Relaxed structures from a DFT study of interstitial H in amorphous In-Ga oxide (In:Ga = 3:1)

They can include metastable forms and reference structures, such as a clean host or a free molecule. Learned potentials proposed many of the starting structures, and made any amorphous part.

A periodic cell (Ga18HIn54O108, charge +1), relaxed in r2SCAN:
181
Lattice="13.2113 0 0 0 13.2113 0 0 0 13.2113" pbc="T T T"
In 5.131 2.676 0.085
In 6.268 7.622 0.201
O 12.387 11.53 0.216
O 1.794 12.08 0.164
O 11.653 1.135 0.416
O 1.023 1.468 0.574
O 3.087 3.625 0.569
O 12.151 8.774 0.574
In 8.519 9.986 0.64
In 7.798 0.445 0.73
O 9.558 3.647 0.654
In 5.443 11.135 0.774
O 7.674 6.08 0.9
O 12.237 5.452 1.129
O 1.6 6.952 1.107
In 2.774 0.351 1.24
In 0.732 10.544 1.227
In 3.298 8.258 1.341
O 5.882 4.072 1.393
In 10.879 12.379 1.367
O 7.339 11.694 1.563
Ga 12.899 1.721 1.863
O 5.052 7.06 1.893
O 7.588 8.463 1.852
O 6.628 1.598 2.019
O 10.208 7.09 1.977
O 4.801 9.651 1.978
O 4.415 12.451 2.129
O 9.296 0.226 2.212
Ga 0.346 6.214 2.211
Ga 2.656 3.449 2.305
In 10.709 4.627 2.321
O 9.825 10.574 2.254
Ga 5.083 5.341 2.47
Ga 8.454 6.727 2.47
In 11.213 8.974 2.588
O 2.22 9.863 2.574
O 3.635 1.838 2.732
O 12.211 0.187 2.824
O 11.644 2.789 2.777
O 1.09 2.628 3.028
In 7.278 3.363 3.006
O 12.78 10.385 3.037
O 3.389 4.942 3.051
O 8.807 4.855 3.135
O 12.823 7.644 3.176
O 1.774 12.775 3.163
Ga 8.503 11.816 3.3
In 5.436 0.607 3.45
In 6.169 8.89 3.356
In 3.35 11.298 3.69
O 0.789 5.288 3.758
O 6.141 4.905 3.933
In 10.592 1.12 3.999
In 1.079 8.929 4.123
O 8.173 7.285 4.226
O 2.89 7.841 4.244
In 13.209 12.066 4.161
In 2.326 1.269 4.31
O 8.82 2.352 4.282
O 7.103 12.726 4.347
O 11.287 5.038 4.42
O 7.864 10.105 4.442
O 9.881 12.326 4.455
In 13.005 3.589 4.587
O 10.719 8.666 4.644
O 4.932 10.386 4.719
O 6.001 2.187 4.82
In 2.553 5.835 4.812
O 5.662 7.671 4.919
In 11.905 6.951 5.024
O 3.895 13.195 4.982
Ga 8.958 8.705 5.094
O 1.456 10.818 5.208
In 9.731 3.935 5.438
In 6.881 6.133 5.495
O 11.432 2.483 5.558
O 3.107 3.855 5.563
In 7.707 1.187 5.749
O 12.181 12.912 5.705
O 1.109 1.989 5.766
Ga 4.862 3.261 5.793
O 0.492 7.699 5.758
In 4.164 8.649 5.832
In 6.669 11.13 5.923
In 10.301 12.024 6.438
O 8.72 5.517 6.486
O 0.535 4.459 6.576
O 5.854 4.549 6.62
O 3.228 6.679 6.744
O 9.434 0.619 6.808
O 8.92 8.393 6.938
O 6.332 13.074 6.947
In 12.74 1.201 7.023
O 8.506 2.888 7.039
O 11.334 6.325 6.977
In 4.269 0.124 7.102
Ga 2.002 3.271 7.087
O 4.148 2.164 7.214
O 5.677 9.763 7.3
In 1.39 10.962 7.298
O 2.989 9.353 7.387
O 8.329 11.237 7.428
In 1.555 7.855 7.507
Ga 12.679 5.35 7.748
O 6.38 6.822 7.676
Ga 9.691 6.85 7.682
O 11.254 10.889 7.801
O 3.198 11.832 7.88
In 4.595 5.676 7.99
In 7.644 4.465 8.115
O 0.467 12.691 8.192
Ga 9.622 1.822 8.278
O 0.349 9.43 8.343
O 1.08 2.119 8.368
Ga 6.507 8.473 8.384
O 2.963 4.235 8.516
O 11.454 1.821 8.558
In 9.585 9.836 8.554
Ga 4.16 10.336 8.699
O 0.562 6.503 8.753
In 7.236 12.61 8.825
O 5.903 4.274 9.22
O 11.92 4.5 9.158
O 8.864 5.954 9.152
O 10.491 7.93 9.216
In 4.408 2.683 9.313
Ga 1.602 0.376 9.504
O 8.819 0.644 9.508
O 5.362 11.645 9.471
O 8.924 3.231 9.627
O 7.847 9.03 9.583
In 12.454 11.362 9.591
O 3.392 0.829 9.677
O 6.059 1.286 9.708
O 5.243 8.825 9.741
In 12.541 8.065 9.757
In 12.887 2.768 9.892
O 4.097 6.312 10.011
In 2.057 5.486 10.096
O 3.033 9.743 10.142
In 10.233 4.698 10.269
O 10.387 10.672 10.328
O 1.188 12.084 10.625
In 8.726 7.491 10.79
Ga 3.728 8.07 10.821
O 7.632 11.934 10.82
In 7.646 2.016 10.894
In 6.354 10.298 10.861
O 11.733 12.942 10.876
O 0.871 1.422 10.978
O 1.934 7.359 10.961
O 12.882 9.687 11.029
In 9.666 12.564 11.041
In 4.878 0.087 11.095
O 1.025 4.053 11.081
In 5.626 5.17 11.085
O 4.269 3.51 11.34
O 6.861 6.768 11.536
O 11.419 3.303 11.64
O 12.291 6.895 11.56
In 2.48 10.891 11.731
O 7.109 3.815 12.004
O 9.591 5.747 11.951
H 12.031 3.905 12.108
O 4.588 11.466 12.121
In 2.188 2.684 12.172
In 11.216 10.059 12.227
O 9.103 1.202 12.314
In 0.064 13.182 12.319
O 6.37 1.042 12.467
O 9.602 8.559 12.462
In 0.698 7.795 12.568
O 4.318 7.968 12.586
O 3.684 1.139 12.682
O 6.713 9.683 12.797
O 9.707 11.533 12.942
Ga 10.432 2.291 12.973
Ga 8.295 4.785 13.024
O 1.921 9.394 13.117
In 10.971 6.947 13.206

A periodic cell (Ga18HIn54O108, charge +1), relaxed in HSE06:
181
Lattice="13.2113 0 0 0 13.2113 0 0 0 13.2113" pbc="T T T"
In 5.083 2.719 0.036
In 6.266 7.631 0.192
O 12.395 11.53 0.228
O 1.806 12.062 0.195
O 11.647 1.127 0.417
O 1.016 1.442 0.581
O 3.037 3.628 0.564
O 9.581 3.659 0.622
O 12.151 8.79 0.569
In 8.521 9.987 0.642
In 7.779 0.47 0.754
In 5.451 11.131 0.786
O 7.667 6.083 0.882
O 12.234 5.479 1.143
O 1.607 6.958 1.12
In 2.78 0.34 1.243
In 0.733 10.533 1.233
In 3.307 8.264 1.316
O 5.866 4.033 1.383
In 10.877 12.372 1.358
O 7.342 11.711 1.548
O 5.021 7.028 1.839
O 7.571 8.468 1.842
Ga 12.893 1.702 1.865
O 10.198 7.129 1.946
O 4.819 9.635 1.969
O 6.677 1.59 2.099
O 4.418 12.446 2.145
O 9.305 0.219 2.205
Ga 0.35 6.222 2.224
Ga 2.649 3.434 2.307
In 10.722 4.619 2.306
O 9.821 10.581 2.262
Ga 5.086 5.326 2.444
Ga 8.458 6.728 2.449
In 11.22 8.977 2.581
O 2.226 9.85 2.58
O 3.612 1.818 2.73
O 12.199 0.18 2.835
O 11.639 2.785 2.755
O 1.079 2.621 3.032
In 7.296 3.38 2.996
O 12.788 10.381 3.038
O 3.415 4.899 3.073
O 8.827 4.86 3.079
O 12.827 7.646 3.184
O 1.766 12.763 3.184
Ga 8.517 11.832 3.305
In 6.182 8.907 3.362
In 5.434 0.61 3.465
In 3.344 11.294 3.69
O 0.808 5.279 3.761
O 6.184 4.928 3.887
In 10.572 1.143 3.953
In 1.081 8.925 4.132
O 8.162 7.286 4.205
In 13.201 12.054 4.169
In 2.309 1.257 4.305
O 8.82 2.375 4.293
O 2.873 7.832 4.289
O 11.291 5.03 4.417
O 7.864 10.102 4.449
O 7.107 12.721 4.357
O 9.879 12.366 4.473
In 13.006 3.59 4.59
O 10.71 8.642 4.619
O 4.924 10.39 4.719
In 2.578 5.817 4.807
O 5.989 2.17 4.857
O 5.657 7.679 4.902
In 11.897 6.949 5.022
O 3.887 13.205 4.974
Ga 8.957 8.693 5.083
O 1.449 10.807 5.221
O 11.438 2.461 5.524
In 9.752 3.925 5.454
In 6.873 6.136 5.473
O 3.111 3.846 5.599
In 7.712 1.186 5.744
O 1.112 1.986 5.764
Ga 4.856 3.232 5.841
O 0.458 7.718 5.76
In 4.17 8.654 5.831
O 12.222 12.865 5.751
In 6.684 11.124 5.932
In 10.307 12.047 6.447
O 8.708 5.513 6.462
O 0.51 4.444 6.594
O 5.846 4.562 6.597
O 3.217 6.663 6.745
O 9.396 0.608 6.837
O 8.941 8.391 6.925
In 12.756 1.189 7.022
O 8.532 2.896 7.039
O 11.324 6.303 6.968
O 6.336 13.059 6.954
In 4.281 0.106 7.068
Ga 1.984 3.28 7.098
O 4.171 2.133 7.251
O 5.684 9.767 7.294
In 1.399 10.956 7.308
O 3.003 9.341 7.392
O 8.326 11.234 7.439
In 1.554 7.851 7.479
O 6.361 6.834 7.658
Ga 9.691 6.85 7.675
Ga 12.676 5.361 7.763
O 11.233 10.906 7.815
O 3.207 11.836 7.872
In 4.594 5.674 7.977
In 7.647 4.464 8.088
O 0.48 12.674 8.23
Ga 9.618 1.814 8.292
O 0.365 9.414 8.317
O 1.074 2.111 8.366
Ga 6.497 8.475 8.381
O 11.458 1.823 8.535
O 2.971 4.228 8.523
In 9.58 9.835 8.552
Ga 4.161 10.342 8.706
O 0.568 6.516 8.752
In 7.233 12.607 8.832
O 8.866 5.947 9.135
O 5.909 4.27 9.187
O 11.917 4.508 9.173
O 10.496 7.929 9.207
In 4.408 2.678 9.331
Ga 1.6 0.374 9.539
O 8.808 0.642 9.527
O 5.363 11.643 9.485
O 8.919 3.219 9.622
O 7.846 9.015 9.572
In 12.423 11.387 9.589
O 3.375 0.854 9.745
O 6.052 1.287 9.747
In 12.543 8.087 9.743
O 5.246 8.841 9.74
In 12.886 2.775 9.874
O 4.114 6.314 9.998
In 2.077 5.485 10.091
O 3.046 9.756 10.163
In 10.213 4.685 10.253
O 10.349 10.674 10.327
O 1.197 12.1 10.676
In 8.734 7.497 10.782
Ga 3.736 8.073 10.818
O 7.619 11.935 10.821
In 7.645 2.017 10.908
In 6.358 10.299 10.861
O 11.712 12.919 10.897
O 0.825 1.427 10.985
In 5.666 5.179 11.042
O 1.961 7.336 10.981
O 12.846 9.729 10.975
In 4.877 0.1 11.119
O 1.05 4.042 11.054
In 9.645 12.548 11.052
O 4.3 3.545 11.34
O 6.869 6.781 11.53
O 11.406 3.286 11.622
O 12.311 6.948 11.566
In 2.491 10.897 11.749
O 9.615 5.762 11.928
O 7.15 3.846 11.964
H 12.006 3.891 12.09
In 2.142 2.667 12.188
In 11.218 10.062 12.215
O 4.587 11.496 12.15
O 9.084 1.19 12.333
In 0.057 13.163 12.323
O 9.608 8.565 12.449
O 6.354 1.086 12.502
In 0.723 7.768 12.578
O 4.33 8.015 12.577
O 3.663 1.162 12.692
O 6.723 9.694 12.792
O 9.722 11.509 12.945
Ga 10.429 2.277 12.962
Ga 8.318 4.804 13.005
O 1.902 9.392 13.112
In 10.98 6.973 13.197

A periodic cell (Ga18HIn54O108, charge -1), relaxed in r2SCAN:
181
Lattice="13.2113 0 0 0 13.2113 0 0 0 13.2113" pbc="T T T"
In 10.947 6.987 0.012
In 5.093 2.681 0.069
In 6.267 7.626 0.196
O 12.397 11.52 0.222
O 1.836 11.986 0.187
O 11.63 1.108 0.384
O 1.084 1.332 0.55
O 3.082 3.623 0.576
O 9.578 3.606 0.63
O 12.179 8.807 0.589
In 7.796 0.462 0.734
H 12.913 3.468 0.698
In 8.526 9.993 0.657
In 5.442 11.128 0.767
O 7.675 6.087 0.888
O 1.607 6.92 1.142
In 2.783 0.296 1.24
O 12.149 5.62 1.21
In 0.71 10.487 1.223
In 3.294 8.254 1.343
O 5.877 4.063 1.38
In 10.907 12.448 1.363
O 7.326 11.7 1.549
Ga 12.89 2.129 1.576
O 5.031 7.044 1.866
O 7.552 8.473 1.856
O 6.633 1.6 2.04
O 10.146 7.254 1.964
O 4.8 9.643 1.971
O 4.425 12.436 2.143
O 9.267 0.217 2.232
Ga 2.668 3.453 2.318
In 10.718 4.556 2.293
Ga 0.324 6.246 2.255
O 9.804 10.608 2.283
Ga 5.093 5.336 2.463
Ga 8.451 6.744 2.466
In 11.199 9.016 2.615
O 2.219 9.844 2.58
O 3.643 1.829 2.728
O 12.17 0.178 2.826
O 11.616 2.77 2.894
O 1.112 2.658 3.029
In 7.302 3.368 2.988
O 3.411 4.934 3.079
O 8.823 4.877 3.074
O 12.789 10.379 3.059
O 12.816 7.681 3.21
O 1.789 12.757 3.171
Ga 8.515 11.853 3.287
In 6.169 8.919 3.37
In 5.419 0.62 3.456
In 3.332 11.3 3.707
O 0.773 5.302 3.784
O 6.188 4.925 3.902
In 10.625 1.122 3.977
In 13.181 12.107 4.13
O 8.182 7.284 4.236
In 1.071 8.948 4.15
In 2.295 1.274 4.289
O 8.831 2.365 4.27
O 2.874 7.833 4.265
O 7.084 12.722 4.343
O 11.273 5.047 4.427
O 7.847 10.093 4.465
O 9.837 12.36 4.504
In 12.991 3.575 4.585
O 10.716 8.692 4.683
O 4.919 10.384 4.722
O 5.997 2.193 4.824
In 2.541 5.822 4.83
O 5.651 7.657 4.898
O 3.879 0.004 4.995
In 11.893 6.959 5.031
Ga 8.952 8.705 5.117
O 1.445 10.839 5.211
In 9.751 3.921 5.46
In 6.89 6.134 5.493
O 11.431 2.488 5.614
O 3.101 3.842 5.584
In 7.714 1.185 5.727
O 12.192 12.901 5.743
O 1.101 1.987 5.777
Ga 4.854 3.244 5.814
O 0.482 7.709 5.775
In 4.165 8.635 5.834
In 6.67 11.138 5.93
O 8.726 5.519 6.492
In 10.309 12.041 6.462
O 0.544 4.487 6.567
O 5.847 4.558 6.598
O 3.227 6.672 6.75
O 9.372 0.594 6.86
O 6.325 13.068 6.949
In 12.723 1.221 7.049
O 8.493 2.888 6.994
O 11.342 6.355 6.985
O 8.903 8.381 6.96
In 4.262 0.127 7.118
Ga 1.968 3.272 7.105
O 4.179 2.162 7.24
O 5.681 9.75 7.288
In 1.378 10.972 7.297
O 2.99 9.343 7.383
O 8.317 11.224 7.448
In 1.554 7.851 7.514
O 6.376 6.825 7.666
Ga 9.698 6.841 7.707
Ga 12.674 5.35 7.753
O 11.252 10.882 7.812
O 3.205 11.809 7.855
In 4.598 5.669 7.987
In 7.646 4.459 8.108
O 0.467 12.695 8.209
Ga 9.592 1.828 8.292
O 0.355 9.43 8.337
O 1.035 2.146 8.396
Ga 6.517 8.472 8.38
O 2.969 4.231 8.509
O 11.417 1.792 8.562
In 9.578 9.836 8.568
Ga 4.157 10.326 8.693
O 0.563 6.504 8.763
In 7.235 12.614 8.83
O 11.876 4.505 9.116
O 5.889 4.283 9.201
O 8.877 5.942 9.171
O 10.493 7.942 9.222
In 4.396 2.687 9.339
Ga 1.571 0.417 9.522
O 8.81 0.639 9.535
O 5.354 11.638 9.462
O 8.816 3.233 9.557
O 7.841 9.02 9.593
In 12.445 11.376 9.594
O 3.38 0.824 9.65
O 6.046 1.28 9.722
O 5.237 8.828 9.725
In 12.544 8.075 9.765
In 12.778 2.783 9.995
O 4.103 6.313 10.004
In 2.068 5.469 10.092
O 3.022 9.724 10.133
In 10.215 4.614 10.318
O 10.355 10.676 10.337
O 1.208 12.097 10.64
In 8.742 7.476 10.792
Ga 3.726 8.057 10.817
O 7.615 11.931 10.829
In 7.644 2.007 10.91
In 6.349 10.292 10.861
O 11.731 12.906 10.897
O 0.832 1.417 10.988
O 1.937 7.336 10.976
O 12.876 9.727 11.002
In 4.857 0.087 11.1
O 1.061 4.036 11.06
In 5.655 5.17 11.079
In 9.655 12.568 11.068
O 11.199 3.118 11.382
O 4.301 3.531 11.352
O 6.845 6.8 11.515
O 12.276 6.952 11.572
In 2.466 10.856 11.73
O 7.148 3.833 11.99
O 9.586 5.773 11.965
O 4.59 11.45 12.11
In 2.089 2.665 12.243
In 11.226 10.076 12.231
O 9.068 1.165 12.337
In 0.07 13.155 12.34
O 6.342 1.053 12.48
O 9.601 8.586 12.455
In 0.703 7.725 12.599
O 4.321 7.984 12.578
O 3.665 1.133 12.665
Ga 10.487 2.304 12.823
O 6.722 9.683 12.797
Ga 8.331 4.774 13.042
O 9.72 11.531 12.964
O 1.914 9.337 13.113

A periodic cell (Ga18HIn54O108, charge -1), relaxed in HSE06:
181
Lattice="13.2113 0 0 0 13.2113 0 0 0 13.2113" pbc="T T T"
In 5.047 2.72 0.022
In 10.959 7.012 0.005
In 6.263 7.638 0.19
O 12.408 11.524 0.234
O 1.861 11.961 0.227
O 11.634 1.13 0.399
O 1.077 1.298 0.551
O 3.042 3.623 0.568
O 9.598 3.622 0.602
O 12.175 8.823 0.586
H 12.995 3.502 0.65
In 8.529 9.993 0.663
In 7.777 0.485 0.754
In 5.449 11.124 0.781
O 7.666 6.092 0.874
In 2.79 0.286 1.242
O 12.14 5.635 1.222
O 1.607 6.926 1.151
In 0.713 10.478 1.233
In 3.301 8.261 1.316
O 5.863 4.024 1.37
In 10.911 12.448 1.358
Ga 12.91 2.173 1.539
O 7.327 11.717 1.532
O 4.995 7.007 1.803
O 10.131 7.291 1.932
O 7.534 8.479 1.853
O 4.819 9.623 1.963
O 6.677 1.59 2.114
O 9.272 0.213 2.223
O 4.425 12.428 2.16
Ga 2.673 3.44 2.317
In 10.724 4.55 2.279
Ga 0.324 6.248 2.264
O 9.795 10.612 2.296
Ga 5.099 5.322 2.437
Ga 8.451 6.749 2.448
In 11.203 9.018 2.611
O 2.227 9.825 2.587
O 3.623 1.808 2.724
O 12.126 0.125 2.864
O 11.635 2.773 2.856
O 1.11 2.657 3.019
In 7.318 3.382 2.978
O 8.839 4.881 3.024
O 3.44 4.894 3.099
O 12.802 10.361 3.064
O 12.813 7.672 3.218
O 1.773 12.741 3.193
Ga 8.528 11.872 3.291
In 6.18 8.944 3.382
In 5.416 0.62 3.47
In 3.32 11.294 3.709
O 0.792 5.29 3.781
In 10.607 1.14 3.929
O 6.225 4.944 3.86
In 13.167 12.081 4.148
O 8.176 7.279 4.221
In 1.072 8.936 4.156
In 2.272 1.259 4.276
O 8.835 2.383 4.273
O 2.859 7.821 4.308
O 7.082 12.714 4.35
O 11.276 5.034 4.428
O 7.841 10.083 4.481
O 9.818 12.403 4.533
In 12.993 3.572 4.58
O 10.706 8.667 4.662
O 4.908 10.387 4.723
In 2.563 5.804 4.824
O 5.987 2.173 4.859
O 5.648 7.665 4.882
O 3.866 0.014 4.985
In 11.883 6.953 5.032
Ga 8.95 8.689 5.111
O 1.439 10.818 5.226
In 9.768 3.91 5.472
In 6.88 6.136 5.474
O 11.435 2.459 5.57
O 3.103 3.833 5.616
In 7.722 1.179 5.716
O 1.097 1.988 5.764
O 0.452 7.716 5.774
In 4.17 8.638 5.834
O 12.234 12.842 5.802
Ga 4.848 3.219 5.854
In 6.684 11.131 5.943
O 8.715 5.513 6.475
In 10.311 12.064 6.476
O 0.517 4.471 6.582
O 5.839 4.569 6.574
O 3.218 6.655 6.75
O 9.328 0.577 6.895
In 12.736 1.21 7.042
O 8.518 2.891 6.987
O 11.331 6.335 6.979
O 8.923 8.379 6.952
O 6.326 13.051 6.955
In 4.272 0.109 7.08
Ga 1.948 3.281 7.114
O 4.203 2.131 7.271
O 5.684 9.754 7.283
In 1.384 10.964 7.309
O 3.004 9.329 7.392
In 1.553 7.844 7.485
O 8.309 11.22 7.466
O 6.356 6.84 7.647
Ga 9.697 6.842 7.705
Ga 12.671 5.361 7.769
O 11.225 10.898 7.83
O 3.21 11.813 7.848
In 4.599 5.667 7.974
In 7.656 4.453 8.085
Ga 9.586 1.82 8.304
O 0.368 9.409 8.31
O 0.478 12.672 8.255
O 1.026 2.134 8.387
Ga 6.505 8.475 8.38
O 11.417 1.796 8.532
O 2.976 4.222 8.514
In 9.568 9.836 8.572
Ga 4.157 10.332 8.701
O 0.571 6.516 8.763
In 7.23 12.613 8.838
O 11.874 4.515 9.132
O 5.899 4.282 9.166
O 8.878 5.937 9.16
O 10.496 7.945 9.217
In 4.399 2.683 9.351
O 8.81 3.225 9.544
O 5.354 11.636 9.476
Ga 1.57 0.414 9.558
O 8.798 0.64 9.557
O 7.839 9.005 9.586
In 12.406 11.405 9.593
O 3.365 0.849 9.714
In 12.544 8.097 9.749
O 5.239 8.845 9.727
O 6.041 1.281 9.758
In 12.769 2.788 9.979
O 4.121 6.317 9.989
In 2.09 5.466 10.088
O 3.033 9.738 10.155
In 10.199 4.601 10.309
O 10.318 10.682 10.342
O 1.219 12.117 10.702
In 8.75 7.483 10.788
Ga 3.734 8.061 10.813
O 7.601 11.932 10.831
In 7.644 2.011 10.922
In 6.348 10.297 10.865
O 11.706 12.892 10.921
O 0.785 1.422 10.993
O 1.086 4.021 11.031
In 5.702 5.181 11.033
O 1.968 7.309 10.996
O 12.836 9.765 10.95
In 4.853 0.104 11.123
In 9.63 12.555 11.083
O 4.348 3.571 11.341
O 11.18 3.101 11.358
O 6.855 6.811 11.515
O 12.296 7.002 11.577
In 2.484 10.863 11.753
O 7.199 3.865 11.947
O 9.612 5.791 11.945
O 4.596 11.482 12.138
In 11.228 10.081 12.223
In 2.027 2.653 12.268
In 0.062 13.139 12.341
O 9.053 1.156 12.355
O 9.607 8.594 12.446
O 6.329 1.099 12.51
In 0.728 7.703 12.602
O 4.333 8.039 12.568
O 3.644 1.157 12.673
Ga 10.48 2.296 12.81
O 6.733 9.694 12.794
Ga 8.353 4.798 13.025
O 9.737 11.514 12.974
O 1.894 9.335 13.108

A periodic cell (Ga18HIn54O108, charge +1), relaxed in r2SCAN:
181
Lattice="13.2113 0 0 0 13.2113 0 0 0 13.2113" pbc="T T T"
In 5.154 2.665 0.115
In 6.28 7.613 0.203
O 12.395 11.543 0.19
O 1.79 12.11 0.168
O 11.652 1.135 0.409
O 1.033 1.487 0.602
O 9.558 3.622 0.643
O 3.083 3.657 0.613
O 12.167 8.771 0.559
In 8.529 9.983 0.628
In 7.808 0.452 0.729
In 5.451 11.134 0.779
O 7.677 6.067 0.907
O 12.265 5.466 1.126
O 1.61 6.979 1.1
In 0.741 10.57 1.228
In 2.777 0.349 1.269
In 3.311 8.271 1.343
O 5.879 4.087 1.397
In 10.881 12.388 1.351
O 7.35 11.694 1.553
O 7.597 8.46 1.845
Ga 12.88 1.724 1.86
O 5.059 7.068 1.904
O 6.611 1.609 1.999
O 10.219 7.092 1.954
O 4.809 9.659 1.995
O 4.417 12.447 2.137
O 9.295 0.215 2.22
Ga 0.36 6.231 2.208
O 9.834 10.567 2.238
Ga 2.651 3.459 2.35
In 10.723 4.615 2.28
Ga 5.092 5.352 2.489
Ga 8.472 6.726 2.465
In 11.218 8.965 2.579
O 2.223 9.864 2.576
O 3.628 1.836 2.748
O 12.208 0.183 2.82
O 11.648 2.792 2.778
In 7.295 3.376 2.977
O 12.781 10.384 3.02
O 1.089 2.615 3.064
O 3.417 4.933 3.102
O 8.837 4.855 3.136
O 12.828 7.646 3.183
O 1.771 12.761 3.171
Ga 8.505 11.811 3.292
In 5.428 0.612 3.443
In 6.182 8.874 3.359
O 0.809 5.276 3.736
In 3.359 11.289 3.697
O 6.186 4.919 3.923
In 10.575 1.11 3.984
In 1.084 8.925 4.123
O 8.803 2.346 4.249
O 8.179 7.291 4.219
In 13.197 12.055 4.16
In 2.316 1.252 4.325
O 2.897 7.841 4.263
O 7.092 12.723 4.33
O 11.293 5.041 4.409
O 7.869 10.101 4.444
O 9.883 12.307 4.447
In 12.991 3.598 4.578
O 10.727 8.661 4.641
O 4.935 10.38 4.731
O 5.961 2.19 4.818
In 2.538 5.837 4.838
O 5.67 7.669 4.935
In 11.903 6.946 5.036
O 3.891 13.185 4.983
Ga 8.968 8.704 5.102
O 1.445 10.808 5.215
In 9.713 3.942 5.397
O 11.421 2.473 5.532
In 6.896 6.133 5.499
O 3.084 3.861 5.605
In 7.668 1.194 5.715
O 0.509 7.667 5.745
O 12.168 12.895 5.7
O 1.131 1.957 5.814
Ga 4.836 3.258 5.812
In 4.17 8.65 5.844
In 6.671 11.125 5.921
In 10.281 12.023 6.437
O 8.729 5.521 6.485
O 0.524 4.447 6.566
O 5.838 4.555 6.615
O 9.355 0.594 6.78
O 3.224 6.672 6.77
O 8.943 8.388 6.946
O 6.323 13.06 6.942
In 12.726 1.19 6.998
O 8.459 2.896 6.978
O 11.353 6.315 6.998
In 4.268 0.122 7.096
Ga 1.96 3.254 7.118
O 4.13 2.161 7.238
O 5.683 9.757 7.31
In 1.396 10.963 7.306
O 2.991 9.349 7.398
O 8.326 11.217 7.435
In 1.546 7.855 7.5
O 6.402 6.815 7.694
Ga 9.711 6.843 7.697
Ga 12.669 5.295 7.774
O 11.255 10.904 7.802
O 3.207 11.829 7.879
In 4.608 5.677 7.991
In 7.643 4.475 8.117
Ga 9.529 1.819 8.224
O 0.474 12.694 8.195
O 0.349 9.421 8.336
O 0.985 2.125 8.429
Ga 6.52 8.472 8.393
O 11.353 1.743 8.457
O 2.919 4.22 8.559
In 9.6 9.843 8.571
O 0.558 6.488 8.749
Ga 4.168 10.342 8.701
In 7.236 12.597 8.819
O 5.879 4.28 9.221
O 11.948 4.423 9.172
O 8.907 5.937 9.164
O 10.506 7.95 9.231
In 4.408 2.679 9.33
Ga 1.583 0.451 9.506
O 8.8 0.645 9.501
O 5.366 11.649 9.483
O 8.835 3.235 9.558
O 7.862 9.022 9.594
In 12.454 11.408 9.592
O 3.379 0.841 9.703
O 6.048 1.288 9.714
O 5.248 8.834 9.747
In 12.553 8.068 9.758
In 12.594 2.542 9.957
In 2.084 5.545 10.034
O 4.111 6.331 10.005
O 3.04 9.774 10.153
In 10.24 4.609 10.309
O 10.437 10.731 10.328
O 1.169 12.163 10.649
In 8.738 7.46 10.786
Ga 3.741 8.097 10.83
O 7.66 11.916 10.807
O 11.757 13.083 10.822
In 7.648 2.012 10.895
In 6.372 10.298 10.864
O 0.899 1.541 11.02
O 1.947 7.384 10.956
O 12.9 9.695 11.03
In 9.682 12.605 11.044
In 4.882 0.09 11.103
In 5.616 5.166 11.097
O 4.209 3.525 11.349
O 1.007 4.245 11.267
O 11.249 3.152 11.46
O 6.857 6.763 11.534
O 12.363 6.859 11.56
In 2.477 10.94 11.724
H 0.353 4.758 11.772
O 7.096 3.812 12.013
O 9.591 5.751 11.955
O 4.588 11.477 12.132
In 2.21 2.68 12.247
In 11.223 10.057 12.226
In 0.062 0.019 12.334
O 9.083 1.172 12.33
O 9.624 8.557 12.444
O 6.365 1.041 12.463
In 0.714 7.859 12.566
O 4.327 7.966 12.593
O 3.699 1.146 12.722
O 6.715 9.68 12.8
Ga 10.468 2.312 12.868
O 9.721 11.533 12.928
Ga 8.309 4.775 13.026
O 1.95 9.435 13.117
In 10.999 6.925 13.184
